Relaxed crystal structures

Mg2TiB6 (P6/mmm), relaxed in r2SCAN:
{"group": "P6/mmm", "cell": {"a": 3.047, "c": 10.332}, "sites": [["Ti", "1a", 0, 0, 0], ["Mg", "2e", 0, 0, 0.331], ["B", "4h", "1/3", "2/3", 0.1544], ["B", "2d", "1/3", "2/3", 0.5]]}

Mg3Ti2B10 (P6/mmm), relaxed in r2SCAN:
{"group": "P6/mmm", "cell": {"a": 3.044, "c": 17.077}, "sites": [["Mg", "1a", 0, 0, 0], ["Mg", "2e", 0, 0, 0.2056], ["Ti", "2e", 0, 0, 0.4068], ["B", "4h", "1/3", "2/3", 0.1034], ["B", "4h", "1/3", "2/3", 0.3127], ["B", "2d", "1/3", "2/3", 0.5]]}

Mg2Ti2AlB10 (P6/mmm), relaxed in r2SCAN:
{"group": "P6/mmm", "cell": {"a": 3.031, "c": 16.762}, "sites": [["Al", "1a", 0, 0, 0], ["Mg", "2e", 0, 0, 0.2019], ["Ti", "2e", 0, 0, 0.4049], ["B", "4h", "1/3", "2/3", 0.0938], ["B", "4h", "1/3", "2/3", 0.3087], ["B", "2d", "1/3", "2/3", 0.5]]}

Mg3Ti2B10 (Cmmm), relaxed in r2SCAN:
{"group": "Cmmm", "cell": {"a": 3.057, "b": 26.441, "c": 3.358}, "sites": [["Mg", "2a", 0, 0, 0], ["Mg", "4i", 0, 0.1993, 0], ["Ti", "4i", 0, 0.4, 0], ["B", "4j", 0, 0.0669, 0.5], ["B", "4j", 0, 0.1326, 0.5], ["B", "4j", 0, 0.2661, 0.5], ["B", "4j", 0, 0.3342, 0.5], ["B", "4j", 0, 0.4657, 0.5]]}

Mg3Ti2B10 (P6/mmm), relaxed in r2SCAN:
{"group": "P6/mmm", "cell": {"a": 3.045, "c": 34.086}, "sites": [["Mg", "2e", 0, 0, 0.0518], ["Mg", "2e", 0, 0, 0.155], ["Mg", "2e", 0, 0, 0.2582], ["Ti", "2e", 0, 0, 0.3589], ["Ti", "2e", 0, 0, 0.4526], ["B", "2c", "1/3", "2/3", 0], ["B", "4h", "1/3", "2/3", 0.1034], ["B", "4h", "1/3", "2/3", 0.2069], ["B", "4h", "1/3", "2/3", 0.3118], ["B", "4h", "1/3", "2/3", 0.4057], ["B", "2d", "1/3", "2/3", 0.5]]}
